Relaxed crystal structures

SrRu2As2 (I4/mmm), relaxed in PBEsol:
{"group": "I4/mmm", "cell": {"a": 4.165, "c": 10.969}, "sites": [["Sr", "2a", 0, 0, 0], ["Ru", "4d", 0, 0.5, 0.25], ["As", "4e", 0, 0, 0.3606]]}

U2Ru2Sn (P4/mbm), no spin, relaxed in r2SCAN:
{"group": "P4/mbm", "cell": {"a": 7.528, "c": 3.465}, "sites": [["U", "4g", 0.1681, 0.6681, 0], ["Ru", "4h", 0.3631, 0.8631, 0.5], ["Sn", "2b", 0, 0, 0.5]]}

CeRuAl (Pnma), relaxed in r2SCAN:
{"group": "Pnma", "cell": {"a": 7.457, "b": 4.014, "c": 15.554}, "sites": [["Ce", "4c", 0.0553, 0.25, 0.2177], ["Ce", "4c", 0.1744, 0.25, 0.4383], ["Ru", "4c", 0.2275, 0.25, 0.0696], ["Ru", "4c", 0.2716, 0.25, 0.828], ["Al", "4c", 0.1305, 0.25, 0.6537], ["Al", "4c", 0.4978, 0.25, 0.5619]]}
